Relaxed structures: CuZnAlSb2

In CuZnAlSb2, every Al atom was replaced by Ga, In or Tl. Each began in the structure of CuZnAlSb2, and the atoms and the lattice relaxed within its symmetry.

CuZnAlSb2 (Pmmm), unstable to distortion according to a learned potential, relaxed in PBE:
{"group": "Pmmm", "cell": {"a": 3.076, "b": 4.069, "c": 8.75}, "sites": [["Al", "1f", 0.5, 0.5, 0], ["Cu", "1h", 0.5, 0.5, 0.5], ["Sb", "2s", 0.5, 0, 0.2221], ["Zn", "1c", 0, 0, 0.5]]}
